Relaxed crystal structures

CaMgSiO4 (Pnma), relaxed in PBE0:
{"group": "Pbnm", "cell": {"a": 4.816, "b": 11.126, "c": 6.365}, "sites": [["Mg", "4a", 0, 0, 0], ["Ca", "4c", 0.979, 0.2767, 0.25], ["Si", "4c", 0.4104, 0.0808, 0.25], ["O", "4c", 0.7459, 0.0773, 0.25], ["O", "4c", 0.2475, 0.4488, 0.25], ["O", "8d", 0.2721, 0.1467, 0.045]]}

Ca2Mg2ZrSi3O12 (I41/acd), relaxed in r2SCAN:
{"group": "I4_1/acd", "origin": 2, "cell": {"a": 12.016, "c": 11.793}, "sites": [["Ca", "16e", 0.133, 0, 0.25], ["Zr", "8b", 0, 0.25, 0.125], ["Mg", "16c", 0, 0, 0], ["Si", "16e", 0.3793, 0, 0.25], ["Si", "8a", 0, 0.25, 0.375], ["O", "32g", 0.0339, 0.0634, 0.6603], ["O", "32g", 0.6578, 0.0465, 0.0553], ["O", "32g", 0.0447, 0.6593, 0.0314]]}

Ca3Mg2WSi2O12 (I41/acd), relaxed in r2SCAN:
{"group": "I4_1/acd", "origin": 2, "cell": {"a": 12.181, "c": 12.51}, "sites": [["Ca", "16e", 0.1364, 0, 0.25], ["Ca", "8b", 0, 0.25, 0.125], ["Mg", "16c", 0, 0, 0], ["Si", "16e", 0.3844, 0, 0.25], ["W", "8a", 0, 0.25, 0.375], ["O", "32g", 0.031, 0.0492, 0.6581], ["O", "32g", 0.6553, 0.0514, 0.0486], ["O", "32g", 0.0577, 0.6547, 0.0337]]}

Ca3Mg2Ge2WO12 (I41/acd), relaxed in r2SCAN:
{"group": "I4_1/acd", "origin": 2, "cell": {"a": 12.427, "c": 12.576}, "sites": [["Ca", "16e", 0.1338, 0, 0.25], ["Ca", "8b", 0, 0.25, 0.125], ["Mg", "16c", 0, 0, 0], ["Ge", "16e", 0.3814, 0, 0.25], ["W", "8a", 0, 0.25, 0.375], ["O", "32g", 0.0275, 0.0544, 0.6552], ["O", "32g", 0.6524, 0.0424, 0.0525], ["O", "32g", 0.0553, 0.6542, 0.0359]]}

Ca2Zn2ThSi3O12 (I41/acd), relaxed in r2SCAN:
{"group": "I4_1/acd", "origin": 2, "cell": {"a": 12.158, "c": 12.355}, "sites": [["Ca", "16e", 0.1311, 0, 0.25], ["Th", "8b", 0, 0.25, 0.125], ["Zn", "16c", 0, 0, 0], ["Si", "16e", 0.3758, 0, 0.25], ["Si", "8a", 0, 0.25, 0.375], ["O", "32g", 0.0373, 0.0552, 0.6609], ["O", "32g", 0.6576, 0.043, 0.0514], ["O", "32g", 0.0512, 0.6603, 0.0394]]}

Ca2LaZn2Si2O8(AsO4) (I41/acd), relaxed in r2SCAN:
{"group": "I4_1/acd", "origin": 2, "cell": {"a": 12.167, "c": 12.705}, "sites": [["Ca", "16e", 0.131, 0, 0.25], ["La", "8b", 0, 0.25, 0.125], ["Zn", "16c", 0, 0, 0], ["Si", "16e", 0.3775, 0, 0.25], ["As", "8a", 0, 0.25, 0.375], ["O", "32g", 0.0363, 0.0507, 0.6607], ["O", "32g", 0.656, 0.0436, 0.0478], ["O", "32g", 0.0569, 0.6584, 0.0411]]}

Ca2Cd2ZrSi3O12 (I41/acd), relaxed in r2SCAN:
{"group": "I4_1/acd", "origin": 2, "cell": {"a": 12.456, "c": 11.987}, "sites": [["Ca", "16e", 0.1361, 0, 0.25], ["Zr", "8b", 0, 0.25, 0.125], ["Cd", "16c", 0, 0, 0], ["Si", "16e", 0.3817, 0, 0.25], ["Si", "8a", 0, 0.25, 0.375], ["O", "32g", 0.0342, 0.0711, 0.6699], ["O", "32g", 0.6673, 0.0514, 0.064], ["O", "32g", 0.0469, 0.6659, 0.0313]]}

Ca2LaMg2Si2O8(AsO4) (I41/acd), relaxed in r2SCAN:
{"group": "I4_1/acd", "origin": 2, "cell": {"a": 12.172, "c": 12.607}, "sites": [["Ca", "16e", 0.1322, 0, 0.25], ["La", "8b", 0, 0.25, 0.125], ["Mg", "16c", 0, 0, 0], ["Si", "16e", 0.3783, 0, 0.25], ["As", "8a", 0, 0.25, 0.375], ["O", "32g", 0.0353, 0.0499, 0.6594], ["O", "32g", 0.6559, 0.0447, 0.0474], ["O", "32g", 0.0541, 0.6564, 0.041]]}
